Relaxed structures from a DFT study of an O vacancy in amorphous In-Zn oxide (In:Zn = 1:3)

They can include metastable forms and reference structures, such as a clean host or a free molecule. Learned potentials proposed many of the starting structures, and made any amorphous part.

A periodic cell (In18O80Zn54, charge +2), relaxed in r2SCAN:
152
Lattice="12.4215 0 0 0 12.4215 0 0 0 12.4215" pbc="T T T"
Zn 7.391 4.199 0.117
O 5.901 5.4 0.155
Zn 4.894 11.251 0.215
In 3.894 4.712 0.265
O 10.384 6.533 0.28
O 3.386 6.982 0.282
Zn 1.447 6.769 0.36
Zn 10.497 4.512 0.541
O 1.625 4.645 0.523
O 6.06 0.508 0.63
O 0.971 10.287 0.627
Zn 0.906 2.715 0.684
O 10.963 12.387 0.827
O 5.414 9.281 0.859
In 4.371 1.587 1.441
O 8.309 10.772 1.44
In 2.013 11.914 1.484
O 2.156 1.562 1.571
O 11.684 3.308 1.598
O 8.786 4.261 1.579
O 7.675 7.084 1.583
Zn 11.08 7.497 1.743
O 4.772 3.556 1.777
O 8.928 1.247 1.981
O 0.536 6.918 2.018
O 4.027 11.827 1.995
Zn 7.31 0.042 2.126
Zn 6.158 5.854 2.097
In 4.146 8.041 2.075
In 7.208 9.064 2.082
Zn 10.129 10.991 2.186
Zn 11.117 1.294 2.358
Zn 0.677 9.355 2.374
In 0.455 4.889 2.547
O 11.138 9.324 2.454
Zn 8.813 5.867 2.764
Zn 8.451 2.888 2.942
O 4.416 6.174 3.026
O 2.431 8.666 3.103
O 1.256 11.146 3.332
O 2.124 4.019 3.432
Zn 4.035 4.138 3.381
O 10.434 6.597 3.378
Zn 1.95 2.031 3.581
O 5.714 8.596 3.597
O 10.622 12.074 3.695
O 0.102 1.569 3.778
O 8.357 8.946 3.811
O 6.547 11.894 3.84
Zn 4.598 12.334 3.798
O 3.813 1.64 3.905
O 6.879 2.294 3.902
O 7.192 5.622 3.875
Zn 2.684 10.235 4.275
In 10.271 8.615 4.387
Zn 0.022 12.135 4.478
Zn 9.361 0.615 4.638
O 9.615 2.606 4.616
O 12.284 4.662 4.6
Zn 1.642 7.641 4.579
Zn 6.097 10.171 4.734
Zn 6.598 3.974 4.752
Zn 11.579 2.875 4.851
Zn 4.434 6.192 5.034
In 7.33 7.501 4.984
O 12.249 8.058 5.051
O 4.265 10.937 5.099
O 4.707 4.241 5.208
Zn 11.222 6.177 5.204
Zn 6.663 0.919 5.254
Zn 1.761 4.494 5.33
Zn 4.013 2.459 5.74
O 2.504 6.348 5.763
O 9.295 6.973 5.831
O 2.165 9.271 6.045
O 10.369 9.82 6.109
O 8.321 0.308 6.2
O 2.178 2.857 6.195
O 7.14 9.458 6.239
O 5.735 6.864 6.341
O 0.336 11.714 6.33
In 0.025 9.634 6.477
O 7.276 3.749 6.625
O 5.328 1.374 6.75
In 9.171 2.868 6.727
O 11.238 2.423 6.781
Zn 3.578 10.573 6.807
In 8.746 10.757 6.971
O 11.767 5.956 7.11
Zn 3.189 7.875 7.081
Zn 11.604 0.561 7.285
Zn 6.485 5.372 7.38
Zn 1.183 5.933 7.672
Zn 11.657 4.059 7.822
In 9.693 6.515 7.811
O 4.484 9.14 7.881
Zn 1.752 2.476 8.009
In 6.424 8.434 7.991
In 6.523 2.415 8.198
O 9.767 4.429 8.227
O 10.267 11.797 8.264
Zn 4.346 0.62 8.387
O 7.597 6.722 8.399
O 3.18 11.52 8.428
O 0.569 1.046 8.577
O 8.537 2.114 8.643
O 2.329 7.1 8.614
O 0.324 9.739 8.552
Zn 1.25 11.652 8.57
O 0.952 4.215 8.673
O 7.831 9.986 8.835
O 5.872 4.284 9.028
O 3.326 2.087 9.13
O 10.402 7.583 9.424
Zn 9.312 0.533 9.458
O 6.006 0.788 9.52
Zn 11.262 10.637 9.502
Zn 0.977 8.256 9.596
Zn 4.026 10.098 9.571
Zn 4.247 3.618 9.862
Zn 9.084 8.847 9.936
Zn 6.874 11.444 9.9
Zn 6.7 5.883 10.118
O 5.485 7.444 10.084
In 9.378 3.597 10.163
Zn 12.299 1.198 10.406
In 3.459 7.093 10.501
O 2.624 9.079 10.488
O 0.316 11.644 10.558
O 10.44 1.701 10.671
O 3.169 5.003 10.656
In 0.984 4.507 10.766
O 5.438 10.524 10.803
Zn 11.105 6.545 10.882
O 0.693 6.784 10.938
Zn 2.901 1.4 10.991
O 11.19 4.51 11.042
O 8.298 5.301 11.026
O 8.379 12.095 11.013
O 10.449 9.965 11.126
O 1.176 2.386 11.223
Zn 1.893 10.639 11.293
Zn 6.191 1.575 11.371
O 7.962 8.641 11.539
Zn 6.01 8.724 11.481
O 7.907 2.578 11.583
O 4.424 2.531 11.696
O 3.055 12.084 11.882
Zn 8.749 10.425 12.005
Zn 11.741 10.956 12.209
Zn 8.494 6.88 12.257
In 9.277 1.083 12.354

A periodic cell (In18O80Zn54, charge +2), relaxed in HSE06:
152
Lattice="12.4215 0 0 0 12.4215 0 0 0 12.4215" pbc="T T T"
Zn 7.375 4.183 0.116
O 5.878 5.361 0.231
Zn 4.926 11.195 0.197
O 10.393 6.543 0.29
O 3.333 7.056 0.285
Zn 1.391 6.831 0.355
In 3.835 4.899 0.471
O 6.098 0.42 0.572
Zn 10.501 4.519 0.571
O 1.594 4.672 0.558
O 0.968 10.294 0.632
Zn 0.904 2.702 0.69
O 10.954 12.379 0.83
O 5.423 9.276 0.858
In 4.321 1.503 1.134
O 8.312 10.754 1.445
In 2.015 11.892 1.498
O 2.127 1.524 1.571
O 11.701 3.32 1.614
O 8.778 4.273 1.59
O 7.7 7.109 1.581
O 4.626 3.421 1.69
Zn 11.077 7.486 1.781
O 8.921 1.247 1.966
O 0.53 6.915 2.04
O 4.027 11.885 1.979
Zn 7.298 0.032 2.112
Zn 6.196 5.896 2.117
In 4.144 8.078 2.082
In 7.215 9.063 2.089
Zn 10.12 10.992 2.209
Zn 11.104 1.289 2.369
Zn 0.659 9.383 2.391
In 0.516 4.881 2.547
O 11.128 9.326 2.477
Zn 8.817 5.877 2.769
Zn 8.445 2.881 2.936
O 4.403 6.158 2.868
O 2.434 8.706 3.091
O 1.248 11.165 3.338
O 2.181 4.015 3.425
O 10.412 6.627 3.418
Zn 4.132 3.684 3.451
Zn 1.916 2.032 3.556
O 5.71 8.616 3.581
O 10.606 12.092 3.705
Zn 4.577 0.001 3.776
O 0.075 1.581 3.796
O 8.351 8.946 3.818
O 6.518 11.94 3.832
O 6.872 2.337 3.911
O 7.199 5.658 3.891
O 3.732 1.67 4.086
Zn 2.676 10.257 4.289
In 10.257 8.618 4.407
Zn 0.008 12.147 4.483
Zn 9.357 0.65 4.649
O 9.607 2.633 4.641
O 12.313 4.685 4.574
Zn 1.644 7.681 4.575
Zn 6.066 10.21 4.711
Zn 6.648 4.009 4.791
Zn 11.58 2.915 4.859
Zn 4.443 6.131 4.862
In 7.324 7.525 4.991
O 12.247 8.082 5.062
O 4.25 10.99 5.085
O 4.738 4.221 5.2
Zn 11.261 6.197 5.204
Zn 6.657 0.95 5.259
Zn 1.812 4.553 5.292
O 2.574 6.39 5.681
Zn 3.959 2.494 5.902
O 9.28 7.011 5.859
O 2.163 9.275 6.049
O 10.373 9.843 6.1
O 8.31 0.296 6.192
O 7.125 9.488 6.217
O 2.16 2.996 6.299
O 5.7 6.859 6.27
O 0.328 11.72 6.338
In 0.024 9.648 6.475
In 9.179 2.899 6.749
O 7.301 3.776 6.652
O 5.347 1.41 6.771
O 11.23 2.441 6.79
Zn 3.595 10.538 6.793
In 8.749 10.765 6.949
Zn 3.232 7.808 7.029
O 11.765 5.941 7.111
Zn 11.601 0.576 7.3
Zn 6.403 5.38 7.355
Zn 11.65 4.059 7.845
Zn 1.139 5.929 7.767
In 9.665 6.503 7.808
In 6.439 8.441 7.939
O 4.498 9.1 7.859
Zn 1.737 2.519 8.075
In 6.533 2.432 8.204
O 9.767 4.441 8.258
O 10.256 11.814 8.263
Zn 4.378 0.609 8.388
O 7.555 6.723 8.365
O 3.204 11.507 8.414
O 0.319 9.744 8.538
Zn 1.272 11.66 8.524
O 0.574 1.047 8.585
O 8.542 2.143 8.648
O 2.349 7.089 8.604
O 0.91 4.231 8.761
O 7.855 9.959 8.794
O 5.838 4.272 9.017
O 3.352 2.093 9.1
O 6.074 0.733 9.443
O 10.371 7.54 9.424
Zn 9.303 0.552 9.457
Zn 4.029 10.056 9.542
Zn 11.277 10.667 9.492
Zn 1.01 8.274 9.577
Zn 9.097 8.844 9.937
Zn 6.894 11.385 9.865
Zn 4.265 3.6 9.977
Zn 6.697 5.869 10.072
O 5.458 7.404 10.115
In 9.384 3.602 10.187
Zn 12.304 1.198 10.411
In 3.448 7.063 10.505
O 2.63 9.068 10.487
O 0.337 11.643 10.558
O 10.445 1.698 10.677
In 0.994 4.508 10.83
O 3.187 4.987 10.782
O 5.448 10.483 10.766
Zn 2.884 1.349 10.9
Zn 11.106 6.528 10.884
O 0.692 6.788 10.926
O 8.269 5.293 11.029
O 8.368 12.102 11.009
O 11.186 4.497 11.072
O 10.443 9.989 11.104
O 1.193 2.381 11.233
Zn 6.3 1.458 11.301
Zn 1.903 10.63 11.305
O 7.969 8.64 11.528
Zn 6.019 8.698 11.472
O 4.509 2.339 11.572
O 7.94 2.57 11.587
O 3.071 12.076 11.894
Zn 8.745 10.426 12.004
Zn 11.744 10.968 12.194
Zn 8.504 6.878 12.254
In 9.294 1.071 12.352

A periodic cell (In18O80Zn54, charge +2), relaxed in r2SCAN:
152
Lattice="12.4215 0 0 0 12.4215 0 0 0 12.4215" pbc="T T T"
Zn 7.379 4.223 0.119
O 5.896 5.425 0.229
Zn 4.902 11.22 0.197
O 10.412 6.572 0.296
Zn 1.401 6.838 0.33
O 3.352 7.051 0.268
In 3.854 4.855 0.415
O 1.639 4.678 0.517
O 11.295 0.385 0.569
O 6.085 0.452 0.559
Zn 0.804 2.649 0.638
Zn 10.529 4.566 0.569
O 0.918 10.293 0.653
O 5.409 9.274 0.866
In 4.304 1.524 1.144
O 8.28 10.787 1.437
O 2.121 1.558 1.544
In 1.971 11.914 1.487
O 11.719 3.406 1.6
O 8.784 4.286 1.593
O 7.744 7.107 1.638
O 4.738 3.444 1.685
Zn 11.084 7.45 1.83
O 8.976 1.223 1.94
O 0.561 6.929 2.029
O 4.007 11.856 1.959
Zn 7.318 0.082 2.064
Zn 6.194 5.898 2.127
In 4.124 8.059 2.058
In 7.198 9.068 2.068
Zn 11.118 1.119 2.347
Zn 0.648 9.356 2.419
In 0.6 4.872 2.501
O 11.136 9.243 2.58
Zn 9.738 10.603 2.721
Zn 8.82 5.835 2.838
Zn 8.483 2.863 2.907
O 4.405 6.171 2.912
O 2.453 8.701 3.117
O 1.257 11.146 3.348
Zn 4.197 3.658 3.44
O 2.254 3.984 3.401
Zn 1.909 2.013 3.538
O 10.448 6.531 3.483
O 5.78 8.634 3.635
O 10.581 12.02 3.685
Zn 4.603 12.412 3.733
O 0.064 1.521 3.758
O 8.477 9.2 3.76
O 6.544 11.96 3.792
O 6.894 2.349 3.89
O 7.166 5.703 3.925
O 3.755 1.657 4.02
Zn 2.712 10.274 4.285
O 12.396 4.596 4.548
In 10.251 8.465 4.549
Zn 0.002 12.101 4.487
O 9.617 2.625 4.622
Zn 1.729 7.678 4.625
Zn 9.393 0.654 4.657
Zn 6.107 10.28 4.738
Zn 11.591 2.868 4.824
Zn 6.657 4.017 4.776
Zn 4.387 6.077 4.875
In 7.215 7.605 4.999
O 12.312 8.04 5.087
O 4.278 11.017 5.091
Zn 6.685 0.952 5.232
O 4.736 4.182 5.222
Zn 11.458 6.132 5.168
Zn 1.858 4.45 5.281
O 2.506 6.299 5.76
O 9.126 7.085 5.849
Zn 3.973 2.415 5.874
O 2.249 9.232 6.05
O 8.324 0.281 6.178
O 2.155 2.849 6.233
O 7.134 9.49 6.232
O 10.417 9.773 6.184
O 5.514 6.903 6.326
O 0.339 11.716 6.332
In 0.096 9.63 6.493
O 7.296 3.829 6.636
O 5.378 1.381 6.747
In 9.196 2.949 6.73
O 11.257 2.459 6.777
Zn 3.607 10.559 6.804
Zn 3.452 7.776 7.034
In 8.793 10.766 6.972
O 11.779 5.99 7.083
Zn 11.632 0.591 7.296
Zn 6.356 5.42 7.334
Zn 1.252 5.963 7.604
Zn 11.69 4.099 7.824
In 9.677 6.56 7.771
O 4.55 9.195 7.91
Zn 1.739 2.508 8.049
In 6.472 8.495 8.042
In 6.531 2.462 8.183
O 9.799 4.489 8.216
O 7.556 6.723 8.332
O 10.288 11.819 8.268
Zn 4.398 0.611 8.384
O 3.201 11.536 8.42
O 0.579 1.062 8.599
O 8.54 2.175 8.614
O 2.422 7.119 8.565
O 0.35 9.755 8.563
Zn 1.278 11.675 8.611
O 0.98 4.28 8.67
O 7.886 9.998 8.844
O 5.848 4.314 9.009
O 3.367 2.105 9.073
Zn 9.318 0.589 9.415
O 10.377 7.585 9.421
O 6.077 0.771 9.462
Zn 1.056 8.266 9.543
Zn 11.292 10.666 9.519
Zn 4.034 10.131 9.586
Zn 4.269 3.614 9.93
Zn 6.927 11.447 9.904
Zn 9.13 8.883 9.991
Zn 6.727 5.892 10.059
O 5.517 7.453 10.093
In 9.4 3.665 10.152
Zn 12.299 1.198 10.449
In 3.486 7.091 10.483
O 2.656 9.091 10.501
O 10.455 1.785 10.557
O 0.341 11.647 10.557
O 3.216 5.011 10.728
In 1.02 4.534 10.773
O 5.479 10.524 10.797
Zn 2.89 1.359 10.882
Zn 11.128 6.574 10.878
O 0.717 6.814 10.898
O 11.213 4.554 11.045
O 8.29 5.345 11.034
O 8.424 12.158 11.014
O 1.212 2.408 11.193
O 10.474 10.022 11.163
Zn 6.305 1.523 11.314
Zn 1.862 10.612 11.326
Zn 6.038 8.729 11.481
O 4.493 2.398 11.573
O 7.948 2.623 11.581
O 7.987 8.681 11.581
O 3.051 12.083 11.869
Zn 8.78 10.493 12.028
In 9.394 1.176 12.311
Zn 8.52 6.906 12.284
Zn 11.702 11.067 12.277

A periodic cell (In18O80Zn54, charge +2), relaxed in HSE06:
152
Lattice="12.4215 0 0 0 12.4215 0 0 0 12.4215" pbc="T T T"
Zn 7.396 4.224 0.121
O 5.893 5.399 0.248
Zn 4.91 11.219 0.19
O 10.416 6.589 0.304
Zn 1.405 6.817 0.334
O 3.351 7.051 0.27
In 3.857 4.862 0.419
O 1.656 4.675 0.509
O 11.265 0.381 0.557
O 6.082 0.45 0.552
Zn 0.81 2.655 0.635
Zn 10.533 4.583 0.571
O 0.921 10.319 0.656
O 5.403 9.267 0.88
In 4.298 1.516 1.107
O 8.273 10.765 1.447
O 2.118 1.546 1.531
In 1.989 11.915 1.484
O 11.738 3.439 1.59
O 8.788 4.292 1.602
O 7.736 7.115 1.634
O 4.696 3.422 1.669
O 8.967 1.222 1.918
Zn 11.098 7.439 1.859
O 4.01 11.879 1.949
O 0.562 6.897 2.032
Zn 7.312 0.073 2.058
Zn 6.193 5.906 2.132
In 4.112 8.062 2.054
In 7.191 9.059 2.077
Zn 11.094 1.076 2.345
Zn 0.645 9.392 2.424
In 0.612 4.861 2.499
O 11.144 9.238 2.603
Zn 9.728 10.577 2.74
Zn 8.815 5.848 2.836
Zn 8.489 2.853 2.903
O 4.409 6.195 2.901
O 2.448 8.702 3.113
O 1.274 11.164 3.341
Zn 4.191 3.608 3.434
O 2.251 3.974 3.393
Zn 1.9 2.008 3.519
O 10.434 6.543 3.51
O 5.79 8.637 3.636
O 0.048 1.518 3.744
O 10.561 12.014 3.689
Zn 4.59 12.407 3.732
O 8.483 9.173 3.759
O 6.533 11.97 3.792
O 6.905 2.358 3.899
O 7.169 5.716 3.931
O 3.734 1.644 4.043
Zn 2.704 10.265 4.294
O 12.402 4.596 4.54
Zn 12.418 12.1 4.471
O 9.617 2.624 4.639
Zn 1.721 7.69 4.638
In 10.245 8.455 4.571
Zn 9.389 0.66 4.672
Zn 6.103 10.284 4.733
Zn 11.592 2.869 4.82
Zn 6.666 4.024 4.784
Zn 4.398 6.07 4.863
In 7.216 7.609 4.995
O 12.305 8.048 5.108
O 4.273 11.011 5.091
Zn 6.687 0.956 5.235
O 4.742 4.18 5.196
Zn 11.479 6.131 5.171
Zn 1.87 4.455 5.264
O 2.517 6.307 5.755
Zn 3.971 2.428 5.878
O 9.11 7.101 5.876
O 2.239 9.236 6.055
O 8.314 0.245 6.172
O 7.139 9.49 6.223
O 10.411 9.771 6.187
O 2.164 2.883 6.257
O 5.531 6.898 6.314
O 0.316 11.71 6.315
In 0.083 9.639 6.498
O 7.311 3.836 6.639
In 9.204 2.975 6.736
O 5.385 1.402 6.755
O 11.249 2.468 6.779
Zn 3.613 10.539 6.805
Zn 3.449 7.76 7.039
In 8.795 10.76 6.97
O 11.777 5.987 7.088
Zn 11.631 0.592 7.298
Zn 6.364 5.423 7.34
Zn 1.248 5.955 7.628
Zn 11.687 4.105 7.828
In 9.671 6.558 7.778
O 4.564 9.173 7.905
In 6.485 8.499 8.013
Zn 1.742 2.518 8.061
In 6.542 2.466 8.177
O 9.794 4.498 8.227
O 7.545 6.737 8.34
O 10.279 11.825 8.269
Zn 4.409 0.618 8.386
O 3.22 11.529 8.416
O 0.584 1.055 8.589
O 8.543 2.188 8.598
O 2.423 7.114 8.576
O 0.35 9.756 8.555
Zn 1.296 11.677 8.605
O 0.969 4.282 8.692
O 7.883 9.995 8.824
O 5.849 4.3 9.002
O 3.369 2.102 9.074
Zn 9.311 0.602 9.412
O 6.097 0.774 9.448
O 10.358 7.573 9.422
Zn 1.071 8.273 9.544
Zn 11.299 10.679 9.511
Zn 4.042 10.11 9.578
Zn 4.268 3.614 9.932
Zn 6.926 11.439 9.902
Zn 9.125 8.885 9.991
Zn 6.722 5.892 10.058
O 5.498 7.44 10.119
In 9.403 3.671 10.157
Zn 12.296 1.207 10.432
In 3.482 7.085 10.493
O 2.66 9.089 10.505
O 0.354 11.65 10.547
O 10.45 1.794 10.553
O 3.22 5.012 10.736
In 1.021 4.537 10.783
O 5.482 10.515 10.792
Zn 2.884 1.367 10.879
Zn 11.132 6.575 10.882
O 0.718 6.808 10.901
O 11.209 4.555 11.044
O 8.287 5.344 11.034
O 8.42 12.16 11.015
O 10.466 10.04 11.149
O 1.203 2.414 11.187
Zn 6.316 1.517 11.305
Zn 1.871 10.616 11.333
Zn 6.038 8.725 11.487
O 4.5 2.381 11.558
O 7.961 2.624 11.572
O 7.986 8.683 11.578
O 3.058 12.086 11.87
Zn 8.775 10.493 12.033
In 9.389 1.176 12.297
Zn 8.529 6.913 12.288
Zn 11.71 11.079 12.255

A periodic cell (In18O80Zn54, charge +2), relaxed in r2SCAN:
152
Lattice="12.4215 0 0 0 12.4215 0 0 0 12.4215" pbc="T T T"
Zn 7.401 4.155 0.083
Zn 1.433 7.067 0.211
O 3.372 7.184 0.213
Zn 4.915 11.178 0.216
O 10.436 6.536 0.289
O 5.9 5.244 0.36
Zn 10.496 4.507 0.534
O 6.01 0.437 0.584
Zn 0.917 2.804 0.638
O 1.508 4.8 0.574
In 3.8 5.013 0.629
O 0.975 10.235 0.677
O 11.018 0.047 0.926
In 4.087 1.405 0.909
O 5.497 9.298 0.86
O 8.307 10.815 1.484
O 1.952 1.505 1.605
O 11.691 3.304 1.605
O 8.799 4.242 1.568
O 7.869 7.075 1.628
In 1.86 11.866 1.614
O 4.134 3.283 1.756
O 0.523 7.232 1.84
Zn 10.985 7.577 1.757
O 3.912 11.78 1.942
O 8.827 1.216 2.006
Zn 7.226 0.044 2.088
Zn 6.306 5.928 2.142
In 4.165 8.168 2.068
In 7.299 9.047 2.053
Zn 10.104 11.133 2.243
Zn 11.328 1.363 2.401
In 0.306 5.155 2.402
O 4.37 6.125 2.545
Zn 0.633 9.226 2.467
O 10.998 9.371 2.454
Zn 8.988 5.802 2.813
Zn 8.494 2.882 2.936
O 10.87 6.037 3.201
O 2.506 8.69 3.17
Zn 5.01 2.915 3.357
O 1.146 11.083 3.427
Zn 2.007 2.338 3.482
O 1.818 4.364 3.593
O 5.775 8.601 3.569
Zn 4.471 12.292 3.727
O 8.378 8.931 3.821
O 6.452 11.985 3.829
O 10.68 12.137 3.783
O 0.19 1.641 3.892
O 6.821 2.47 3.92
O 7.312 5.72 3.892
O 3.704 1.576 4.086
Zn 3.614 5.415 4.138
Zn 2.59 10.247 4.386
In 10.271 8.871 4.458
O 9.598 2.691 4.63
Zn 0.074 12.183 4.625
Zn 9.427 0.698 4.713
Zn 1.758 7.703 4.708
O 12.278 8.193 4.719
Zn 6.073 10.226 4.716
Zn 11.601 2.872 4.931
Zn 6.678 4.217 4.898
O 4.733 4.107 4.969
In 7.253 7.569 5.007
O 4.239 10.92 5.109
Zn 11.335 6.359 5.196
Zn 6.65 0.941 5.251
Zn 1.58 4.54 5.574
O 12.043 4.617 5.694
O 2.595 6.274 5.67
O 9.431 7.036 5.689
Zn 3.951 2.501 5.874
O 2.169 9.157 6.105
O 8.3 0.329 6.191
O 2.14 2.877 6.249
O 7.165 9.529 6.226
O 10.396 9.81 6.283
O 0.334 11.562 6.43
O 5.695 6.97 6.476
In 0.033 9.309 6.638
O 5.399 1.485 6.732
In 9.228 3.036 6.747
O 7.324 3.87 6.685
O 11.16 2.238 6.827
Zn 3.621 10.354 6.82
Zn 3.708 7.458 6.965
In 8.756 10.826 7.031
O 12 7.107 7.188
Zn 11.591 0.454 7.367
Zn 6.46 5.475 7.422
Zn 11.81 3.958 7.614
In 9.854 6.717 7.743
Zn 1.091 6.163 7.838
In 6.518 8.477 8.015
O 4.559 9.089 7.952
Zn 1.762 2.519 8.065
O 10.025 4.597 8.126
In 6.561 2.493 8.228
Zn 1.345 11.652 8.242
Zn 4.431 0.632 8.307
O 7.742 6.77 8.34
O 3.275 11.537 8.349
O 10.232 11.821 8.374
O 0.643 1.028 8.599
O 0.948 4.367 8.633
O 2.579 7.106 8.573
O 0.41 9.843 8.644
O 8.605 2.286 8.67
O 7.871 10.007 8.868
O 3.441 2.187 8.998
O 5.898 4.353 9.042
O 6.118 0.763 9.409
Zn 9.319 0.652 9.507
O 10.348 7.619 9.522
Zn 1.176 8.34 9.534
Zn 4.051 10.136 9.557
Zn 11.359 10.729 9.595
Zn 6.918 11.445 9.896
Zn 4.324 3.679 10.017
Zn 6.851 5.915 10.033
Zn 9.125 8.936 10.021
In 9.515 3.693 10.116
O 5.616 7.425 10.11
Zn 12.368 1.216 10.436
In 3.577 7.104 10.473
O 2.694 9.155 10.546
Zn 2.909 1.389 10.722
O 10.512 1.764 10.698
O 0.298 11.721 10.729
In 1.057 4.598 10.768
O 3.232 5.03 10.846
O 0.739 6.846 10.809
O 5.473 10.533 10.796
Zn 11.164 6.594 10.889
O 8.344 5.302 11.041
O 11.257 4.559 11.06
O 8.369 12.198 11.06
O 1.267 2.481 11.173
O 10.444 10.056 11.187
Zn 6.357 1.461 11.318
Zn 1.903 10.733 11.316
O 4.573 2.348 11.476
Zn 6.068 8.752 11.466
O 7.984 2.587 11.56
O 8.004 8.693 11.636
O 3.078 12.228 11.871
Zn 8.753 10.528 12.047
Zn 8.562 6.895 12.241
Zn 11.748 10.973 12.314
In 9.361 1.169 12.411

A periodic cell (In18O80Zn54, charge +2), relaxed in HSE06:
152
Lattice="12.4215 0 0 0 12.4215 0 0 0 12.4215" pbc="T T T"
Zn 7.418 4.152 0.086
Zn 1.438 7.035 0.209
O 3.374 7.174 0.213
Zn 4.911 11.18 0.208
O 10.438 6.55 0.292
O 5.893 5.21 0.364
Zn 10.498 4.519 0.54
O 6.002 0.434 0.581
Zn 0.921 2.815 0.641
O 1.51 4.809 0.573
In 3.808 5.008 0.628
O 0.976 10.267 0.673
O 10.995 0.053 0.923
In 4.09 1.404 0.906
O 5.488 9.296 0.872
O 8.306 10.793 1.503
O 1.949 1.504 1.596
O 11.702 3.327 1.612
O 8.802 4.241 1.572
O 7.848 7.072 1.606
In 1.874 11.876 1.609
O 4.129 3.275 1.748
O 0.531 7.227 1.838
Zn 11.003 7.577 1.77
O 3.91 11.806 1.942
O 8.807 1.217 1.979
Zn 7.22 0.034 2.086
Zn 6.305 5.923 2.133
In 4.163 8.166 2.068
In 7.296 9.033 2.055
Zn 10.107 11.133 2.256
Zn 11.328 1.362 2.404
In 0.31 5.162 2.401
Zn 0.649 9.239 2.438
O 4.373 6.136 2.533
O 11.015 9.375 2.478
Zn 8.982 5.814 2.795
Zn 8.494 2.869 2.932
O 10.872 6.032 3.194
O 2.511 8.69 3.166
Zn 5.001 2.908 3.355
O 1.155 11.102 3.41
Zn 2.006 2.342 3.473
O 1.811 4.376 3.588
O 5.789 8.599 3.562
Zn 4.462 12.29 3.735
O 8.413 8.838 3.788
O 6.441 11.984 3.831
O 10.676 12.173 3.774
O 0.189 1.657 3.895
O 6.819 2.468 3.914
O 7.317 5.716 3.889
O 3.7 1.578 4.091
Zn 3.621 5.421 4.125
Zn 2.575 10.249 4.383
In 10.28 8.855 4.464
O 9.592 2.701 4.647
Zn 0.077 12.187 4.611
Zn 9.433 0.714 4.735
Zn 1.751 7.725 4.727
Zn 6.059 10.222 4.713
O 12.258 8.159 4.758
Zn 11.598 2.877 4.946
O 4.74 4.112 4.949
Zn 6.684 4.208 4.892
In 7.257 7.556 4.991
O 4.23 10.909 5.106
Zn 11.315 6.346 5.205
Zn 6.65 0.938 5.253
Zn 1.588 4.554 5.567
O 12.053 4.625 5.708
O 2.62 6.288 5.653
O 9.438 7.024 5.725
Zn 3.957 2.517 5.867
O 2.122 9.195 6.093
O 8.292 0.289 6.181
O 7.186 9.511 6.198
O 2.158 2.909 6.27
O 10.393 9.822 6.262
O 0.31 11.574 6.424
O 5.726 6.95 6.466
O 5.405 1.5 6.738
O 7.332 3.868 6.68
In 0.012 9.309 6.65
O 11.145 2.248 6.835
In 9.234 3.069 6.759
Zn 3.614 10.318 6.813
Zn 3.748 7.39 6.981
In 8.761 10.819 7.025
O 12 7.124 7.247
Zn 11.583 0.462 7.378
Zn 6.492 5.47 7.437
Zn 11.806 3.966 7.616
In 9.857 6.718 7.765
Zn 1.078 6.17 7.895
O 4.579 9.059 7.93
In 6.538 8.477 7.978
Zn 1.773 2.526 8.075
O 10.022 4.604 8.137
In 6.567 2.492 8.224
Zn 1.359 11.661 8.197
Zn 4.438 0.631 8.307
O 3.289 11.523 8.331
O 7.736 6.783 8.354
O 10.219 11.826 8.377
O 0.646 1.028 8.592
O 2.597 7.096 8.582
O 0.41 9.853 8.639
O 8.603 2.303 8.664
O 0.934 4.365 8.652
O 7.865 10.008 8.84
O 3.444 2.175 9.008
O 5.9 4.336 9.04
O 6.132 0.768 9.399
Zn 9.309 0.663 9.507
O 10.314 7.606 9.541
Zn 1.192 8.356 9.53
Zn 4.058 10.108 9.535
Zn 11.367 10.748 9.595
Zn 6.913 11.438 9.896
Zn 4.322 3.673 10.022
Zn 6.836 5.913 10.042
Zn 9.117 8.952 10.025
In 9.51 3.693 10.125
O 5.592 7.41 10.139
Zn 12.363 1.225 10.424
In 3.569 7.091 10.486
O 2.698 9.155 10.545
Zn 2.9 1.397 10.736
O 10.501 1.768 10.7
O 0.3 11.733 10.729
In 1.054 4.595 10.775
O 0.743 6.836 10.797
O 5.468 10.524 10.785
O 3.226 5.023 10.853
Zn 11.17 6.593 10.893
O 8.341 5.297 11.038
O 11.25 4.555 11.062
O 8.363 12.193 11.062
O 1.255 2.489 11.175
O 10.439 10.073 11.181
Zn 6.353 1.46 11.317
Zn 1.903 10.739 11.315
O 4.567 2.34 11.481
Zn 6.062 8.752 11.47
O 7.988 2.581 11.553
O 7.997 8.702 11.633
O 3.081 12.227 11.877
Zn 8.752 10.527 12.06
Zn 8.57 6.904 12.231
Zn 11.747 11 12.302
In 9.349 1.163 12.4
